Relaxed crystal structures

Fe4V3O12 (P1), relaxed in r2SCAN+U:
{"group": "P1", "cell": {"a": 10.15, "b": 4.933, "c": 5.387, "alpha": 90.94, "beta": 61.88, "gamma": 119.4}, "sites": [["Fe", "1a", 0.142, 0.642, 0.074], ["Fe", "1a", 0.6265, 0.6111, 0.1198], ["Fe", "1a", 0.3511, 0.3254, 0.9783], ["Fe", "1a", 0.8469, 0.3402, 0.9473], ["V", "1a", 0.853, 0.8398, 0.4808], ["V", "1a", 0.162, 0.1604, 0.5801], ["V", "1a", 0.6129, 0.0887, 0.5905], ["O", "1a", 0.403, 0.7491, 0.8112], ["O", "1a", 0.9004, 0.7515, 0.7722], ["O", "1a", 0.2297, 0.0489, 0.801], ["O", "1a", 0.7338, 0.0307, 0.7708], ["O", "1a", 0.0706, 0.3765, 0.8068], ["O", "1a", 0.5943, 0.419, 0.7778], ["O", "1a", 0.0708, 0.2383, 0.3088], ["O", "1a", 0.6123, 0.2499, 0.2806], ["O", "1a", 0.2145, 0.9273, 0.2974], ["O", "1a", 0.7409, 0.9291, 0.2977], ["O", "1a", 0.3895, 0.5032, 0.2982], ["O", "1a", 0.8959, 0.5718, 0.2876]]}

Mn2VO4 (I41/amd), relaxed in r2SCAN+U:
{"group": "I4_1/amd", "origin": 2, "cell": {"a": 6.157, "c": 8.345}, "sites": [["Mn", "8c", 0, 0, 0], ["V", "4b", 0, 0.25, 0.375], ["O", "16h", 0, 0.0018, 0.7403]]}

MnV2O5 (C2/c), relaxed in r2SCAN+U:
{"group": "C2/c", "cell": {"a": 9.884, "b": 5.259, "c": 7.007, "beta": 111.31}, "sites": [["Mn", "4a", 0, 0, 0], ["V", "8f", 0.1317, 0.4893, 0.223], ["O", "8f", 0.08, 0.6426, 0.4387], ["O", "8f", 0.2035, 0.8311, 0.176], ["O", "4e", 0, 0.2218, 0.25]]}

MnV2O5 (P1), relaxed in r2SCAN+U:
{"group": "P1", "cell": {"a": 5.71, "b": 5.031, "c": 6.954, "alpha": 90.72, "beta": 107.81, "gamma": 116.7}, "sites": [["Mn", "1a", 0, 0, 0], ["Mn", "1a", 0.3005, 0.6479, 0.2335], ["V", "1a", 0.7372, 0.3682, 0.7785], ["V", "1a", 1.0074, 1.0005, 0.5019], ["V", "1a", 0.2625, 0.6325, 0.7266], ["V", "1a", 0.7524, 0.3704, 0.2736], ["O", "1a", 0.17, 0.7493, 0.4576], ["O", "1a", 0.8449, 0.2619, 0.5515], ["O", "1a", 0.1349, 0.4055, 0.9293], ["O", "1a", 0.8296, 0.581, 0.0482], ["O", "1a", 0.4232, 0.0804, 0.169], ["O", "1a", 0.5814, 0.948, 0.8323], ["O", "1a", 0.3683, 0.3385, 0.652], ["O", "1a", 0.673, 0.673, 0.3661], ["O", "1a", 0.9934, 0.1886, 0.2496], ["O", "1a", 0.0095, 0.8099, 0.7555]]}
